Relaxed structures from a DFT study of CH3N(CH2)CH2C(CH2)O adsorbed on Cu(111)

They can include metastable forms and reference structures, such as a clean host or a free molecule. Learned potentials proposed many of the starting structures, and made any amorphous part.

A slab (C5Cu64H9NO), relaxed in rev-vdW-DF2 with the first 32 atoms held:
80
Lattice="10.2041 0 0 -5.102 8.837 0 0 0 25" pbc="T T F"
Cu 1.276 0.736 6
Cu 3.826 0.736 6
Cu 6.378 0.736 6
Cu 8.929 0.736 6
Cu 0 2.946 6
Cu 2.551 2.946 6
Cu 5.102 2.946 6
Cu 7.653 2.946 6
Cu -1.276 5.155 6
Cu 1.275 5.155 6
Cu 3.826 5.155 6
Cu 6.378 5.155 6
Cu -2.551 7.364 6
Cu 0 7.364 6
Cu 2.551 7.364 6
Cu 5.102 7.364 6
Cu 0 0 8.083
Cu 2.551 0 8.083
Cu 5.102 0 8.083
Cu 7.653 0 8.083
Cu -1.276 2.209 8.083
Cu 1.275 2.209 8.083
Cu 3.826 2.209 8.083
Cu 6.378 2.209 8.083
Cu -2.551 4.418 8.083
Cu 0 4.418 8.083
Cu 2.551 4.418 8.083
Cu 5.102 4.418 8.083
Cu -3.827 6.628 8.083
Cu -1.276 6.628 8.083
Cu 1.276 6.628 8.083
Cu 3.826 6.628 8.083
Cu -1.305 3.695 10.127
Cu 1.237 3.705 10.128
Cu 3.804 3.697 10.129
Cu 6.357 3.69 10.129
Cu -2.579 5.919 10.149
Cu 2.523 5.917 10.132
Cu 5.082 5.915 10.139
Cu 3.807 8.129 10.131
Cu -0.016 1.486 10.164
Cu 2.529 1.491 10.155
Cu 5.067 1.473 10.168
Cu 7.594 1.476 10.166
Cu -0.032 5.941 10.168
Cu -3.832 8.132 10.176
Cu -1.313 8.107 10.231
Cu 1.223 8.128 10.184
Cu 1.227 0.833 12.248
Cu 3.79 0.828 12.211
Cu 8.896 0.769 12.191
Cu -0.042 2.988 12.205
Cu 2.519 3.046 12.159
Cu 5.074 3.002 12.174
Cu 7.628 2.974 12.193
Cu -1.294 5.134 12.186
Cu 6.327 5.126 12.177
Cu 1.253 5.17 12.176
Cu 3.797 5.187 12.194
Cu 2.565 7.384 12.151
Cu 5.062 7.384 12.181
Cu 6.337 0.78 12.339
Cu -2.632 7.262 12.285
Cu -0.022 7.34 12.325
O 2.645 0.59 13.961
C 5.697 0.398 14.227
C -3.522 7.33 14.315
H 5.69 7.804 14.289
N 0.124 7.829 14.366
C -2.408 8.179 14.375
H 4.918 1.092 14.562
H 2.11 7.14 14.568
H 6.607 0.556 14.827
H -3.474 6.345 14.78
H 0.86 5.954 15.032
C 1.137 7.018 15.071
C -1.163 7.689 15.089
H -1.293 6.619 15.308
H 1.231 7.349 16.123
H -1.095 8.237 16.053

A slab (C5Cu64H9NO), relaxed in rev-vdW-DF2 with the first 32 atoms held:
80
Lattice="10.2041 0 0 -5.102 8.837 0 0 0 25" pbc="T T F"
Cu 1.276 0.736 6
Cu 3.826 0.736 6
Cu 6.378 0.736 6
Cu 8.929 0.736 6
Cu 0 2.946 6
Cu 2.551 2.946 6
Cu 5.102 2.946 6
Cu 7.653 2.946 6
Cu -1.276 5.155 6
Cu 1.275 5.155 6
Cu 3.826 5.155 6
Cu 6.378 5.155 6
Cu -2.551 7.364 6
Cu 0 7.364 6
Cu 2.551 7.364 6
Cu 5.102 7.364 6
Cu 0 0 8.083
Cu 2.551 0 8.083
Cu 5.102 0 8.083
Cu 7.653 0 8.083
Cu -1.276 2.209 8.083
Cu 1.275 2.209 8.083
Cu 3.826 2.209 8.083
Cu 6.378 2.209 8.083
Cu -2.551 4.418 8.083
Cu 0 4.418 8.083
Cu 2.551 4.418 8.083
Cu 5.102 4.418 8.083
Cu -3.827 6.628 8.083
Cu -1.276 6.628 8.083
Cu 1.276 6.628 8.083
Cu 3.826 6.628 8.083
Cu 2.519 1.49 10.14
Cu 5.075 1.489 10.127
Cu 3.797 3.695 10.137
Cu -0.041 5.903 10.142
Cu 2.519 5.909 10.126
Cu 5.079 5.898 10.141
Cu 1.256 8.126 10.115
Cu 3.811 8.117 10.124
Cu -0.025 1.521 10.16
Cu 7.631 1.52 10.161
Cu -1.314 3.703 10.205
Cu 1.228 3.691 10.158
Cu 6.367 3.705 10.209
Cu -2.6 5.9 10.202
Cu -3.839 8.105 10.167
Cu -1.313 8.108 10.154
Cu 8.907 0.72 12.148
Cu 1.244 0.77 12.193
Cu 3.795 0.773 12.2
Cu 6.335 0.75 12.169
Cu 5.021 2.931 12.188
Cu 2.509 2.962 12.202
Cu -1.275 5.225 12.211
Cu 1.259 5.2 12.181
Cu 3.729 5.162 12.178
Cu 0.022 7.428 12.159
Cu 2.521 7.392 12.185
Cu 5.056 7.396 12.178
Cu 7.585 2.943 12.327
Cu -0.031 2.999 12.34
Cu 6.207 5.157 12.276
Cu -2.541 7.441 12.267
O -2.075 6.113 13.98
C -0.685 3.379 14.223
C 5.777 5.935 14.307
H 5.664 7.029 14.28
N 8.07 3.062 14.373
C -3.123 5.423 14.377
H -0.489 4.408 14.547
H 8.492 1.005 14.585
H -0.08 2.687 14.831
H 4.955 5.383 14.766
H 6.839 1.479 15.058
C 7.895 1.783 15.087
C 7.295 4.103 15.093
H 6.309 3.67 15.314
H 8.235 1.876 16.136
H -2.402 4.327 16.056

A slab (C5Cu64H9NO), relaxed in rev-vdW-DF2 with the first 32 atoms held:
80
Lattice="10.2041 0 0 -5.102 8.837 0 0 0 25" pbc="T T F"
Cu 1.276 0.736 6
Cu 3.826 0.736 6
Cu 6.378 0.736 6
Cu 8.929 0.736 6
Cu 0 2.946 6
Cu 2.551 2.946 6
Cu 5.102 2.946 6
Cu 7.653 2.946 6
Cu -1.276 5.155 6
Cu 1.275 5.155 6
Cu 3.826 5.155 6
Cu 6.378 5.155 6
Cu -2.551 7.364 6
Cu 0 7.364 6
Cu 2.551 7.364 6
Cu 5.102 7.364 6
Cu 0 0 8.083
Cu 2.551 0 8.083
Cu 5.102 0 8.083
Cu 7.653 0 8.083
Cu -1.276 2.209 8.083
Cu 1.275 2.209 8.083
Cu 3.826 2.209 8.083
Cu 6.378 2.209 8.083
Cu -2.551 4.418 8.083
Cu 0 4.418 8.083
Cu 2.551 4.418 8.083
Cu 5.102 4.418 8.083
Cu -3.827 6.628 8.083
Cu -1.276 6.628 8.083
Cu 1.276 6.628 8.083
Cu 3.826 6.628 8.083
Cu 5.07 1.492 10.131
Cu -1.305 3.693 10.14
Cu 1.257 3.694 10.131
Cu 6.339 3.69 10.13
Cu -2.582 5.903 10.136
Cu -0.027 5.908 10.136
Cu -3.857 8.118 10.149
Cu -1.297 8.125 10.128
Cu -0.025 1.472 10.165
Cu 2.509 1.483 10.164
Cu 7.634 1.481 10.156
Cu 3.796 3.728 10.169
Cu 2.542 5.924 10.209
Cu 5.063 5.903 10.158
Cu 1.278 8.098 10.183
Cu 3.792 8.11 10.185
Cu 3.807 0.756 12.205
Cu 6.305 0.771 12.201
Cu 8.803 0.818 12.217
Cu -0.039 2.986 12.178
Cu 2.518 2.966 12.191
Cu 5.065 2.959 12.203
Cu 7.599 2.982 12.206
Cu 1.204 5.141 12.16
Cu 6.372 5.143 12.18
Cu -1.314 5.167 12.209
Cu 5.111 7.302 12.159
Cu -2.54 7.361 12.173
Cu -0.055 7.382 12.179
Cu 1.317 0.784 12.258
Cu 3.793 5.16 12.371
Cu 2.481 7.392 12.367
O 4.995 8.824 13.559
C 3.725 5.843 14.282
N 2.845 7.028 14.439
H 1.087 5.847 14.506
H 4.736 6.075 14.643
H 3.331 4.983 14.846
C 4.855 8.505 14.869
C 1.567 6.658 15.078
H 0.89 7.523 15.087
H 7.893 0.149 15.181
C 3.459 8.11 15.267
H 1.755 0.084 15.418
C -4.328 8.568 15.739
H 1.743 6.308 16.113
H 3.476 7.784 16.324
H -4.466 8.275 16.778

A slab (C5Cu64H9NO), relaxed in rev-vdW-DF2 with the first 32 atoms held:
80
Lattice="10.2041 0 0 -5.102 8.837 0 0 0 25" pbc="T T F"
Cu 1.276 0.736 6
Cu 3.826 0.736 6
Cu 6.378 0.736 6
Cu 8.929 0.736 6
Cu 0 2.946 6
Cu 2.551 2.946 6
Cu 5.102 2.946 6
Cu 7.653 2.946 6
Cu -1.276 5.155 6
Cu 1.275 5.155 6
Cu 3.826 5.155 6
Cu 6.378 5.155 6
Cu -2.551 7.364 6
Cu 0 7.364 6
Cu 2.551 7.364 6
Cu 5.102 7.364 6
Cu 0 0 8.083
Cu 2.551 0 8.083
Cu 5.102 0 8.083
Cu 7.653 0 8.083
Cu -1.276 2.209 8.083
Cu 1.275 2.209 8.083
Cu 3.826 2.209 8.083
Cu 6.378 2.209 8.083
Cu -2.551 4.418 8.083
Cu 0 4.418 8.083
Cu 2.551 4.418 8.083
Cu 5.102 4.418 8.083
Cu -3.827 6.628 8.083
Cu -1.276 6.628 8.083
Cu 1.276 6.628 8.083
Cu 3.826 6.628 8.083
Cu -0.021 1.498 10.125
Cu 2.529 1.491 10.128
Cu -1.305 3.699 10.138
Cu 1.251 3.718 10.148
Cu 6.346 3.695 10.137
Cu -2.584 5.912 10.132
Cu -3.86 8.113 10.125
Cu -1.302 8.117 10.126
Cu 5.09 1.476 10.159
Cu 7.599 1.48 10.155
Cu 3.793 3.728 10.169
Cu -0.007 5.896 10.166
Cu 5.047 5.898 10.167
Cu 1.26 8.121 10.184
Cu 3.774 8.108 10.159
Cu 2.505 5.917 10.27
Cu 8.93 0.801 12.138
Cu 2.524 2.922 12.149
Cu 3.776 0.747 12.186
Cu 1.248 0.751 12.182
Cu -0.054 2.953 12.178
Cu 5.078 2.964 12.185
Cu 7.615 2.979 12.191
Cu -1.353 5.176 12.191
Cu 6.362 5.175 12.196
Cu -2.593 7.385 12.203
Cu -0.085 7.374 12.157
Cu 5.1 7.4 12.161
Cu 6.318 0.78 12.347
Cu 1.169 5.12 12.327
Cu 3.842 5.171 12.328
Cu 2.53 7.444 12.31
C 6.569 0.269 14.28
O 3.398 5.262 14.309
H 1.561 3.348 14.436
C 1.185 4.375 14.382
N 2.328 7.895 14.377
C 2.136 5.405 14.535
H 9.201 0.199 14.557
H 5.586 0.087 14.734
H 7.044 1.12 14.786
H 0.179 4.53 14.779
H 0.562 6.835 14.829
C 1.641 6.758 15.03
H 4.245 7.32 15.059
C 3.595 8.204 15.074
H 1.788 6.816 16.128
H 3.385 8.505 16.119

A slab (C5Cu64H9NO), relaxed in rev-vdW-DF2 with the first 32 atoms held:
80
Lattice="10.2041 0 0 -5.102 8.837 0 0 0 25" pbc="T T F"
Cu 1.276 0.736 6
Cu 3.826 0.736 6
Cu 6.378 0.736 6
Cu 8.929 0.736 6
Cu 0 2.946 6
Cu 2.551 2.946 6
Cu 5.102 2.946 6
Cu 7.653 2.946 6
Cu -1.276 5.155 6
Cu 1.275 5.155 6
Cu 3.826 5.155 6
Cu 6.378 5.155 6
Cu -2.551 7.364 6
Cu 0 7.364 6
Cu 2.551 7.364 6
Cu 5.102 7.364 6
Cu 0 0 8.083
Cu 2.551 0 8.083
Cu 5.102 0 8.083
Cu 7.653 0 8.083
Cu -1.276 2.209 8.083
Cu 1.275 2.209 8.083
Cu 3.826 2.209 8.083
Cu 6.378 2.209 8.083
Cu -2.551 4.418 8.083
Cu 0 4.418 8.083
Cu 2.551 4.418 8.083
Cu 5.102 4.418 8.083
Cu -3.827 6.628 8.083
Cu -1.276 6.628 8.083
Cu 1.276 6.628 8.083
Cu 3.826 6.628 8.083
Cu -0.023 1.479 10.129
Cu 2.531 1.487 10.129
Cu 7.622 1.482 10.139
Cu -1.306 3.689 10.132
Cu -2.58 5.909 10.116
Cu 5.055 5.898 10.148
Cu -3.848 8.117 10.12
Cu 5.063 1.508 10.162
Cu 1.253 3.706 10.159
Cu 3.797 3.718 10.172
Cu 6.317 3.677 10.166
Cu -0.029 5.909 10.15
Cu 2.524 5.919 10.226
Cu -1.276 8.107 10.161
Cu 1.254 8.091 10.194
Cu 3.781 8.112 10.155
Cu 6.373 5.182 12.143
Cu 1.242 0.747 12.195
Cu 3.78 0.721 12.189
Cu 6.333 0.782 12.168
Cu 8.915 0.793 12.189
Cu -0.057 2.935 12.192
Cu 2.5 2.915 12.182
Cu 7.596 2.953 12.2
Cu -1.371 5.127 12.154
Cu 1.172 5.107 12.193
Cu -2.592 7.378 12.189
Cu 5.118 7.412 12.152
Cu 3.818 5.207 12.268
Cu -0.068 7.375 12.275
Cu 2.616 7.469 12.34
Cu 5.005 2.964 12.364
O 0.658 6.182 13.942
C 4.16 3.481 14.186
N 3.894 4.941 14.337
C 1.839 6.465 14.45
H 3.273 2.905 14.487
H 5.961 5.321 14.547
C 2.33 7.767 14.508
H 1.605 8.586 14.459
H 5 3.165 14.827
H 1.922 4.392 14.832
C 2.592 5.248 14.992
C 5.013 5.604 15.031
H 4.916 6.695 14.965
H 3.255 7.981 15.042
H 5.041 5.292 16.093
H 2.751 5.364 16.082
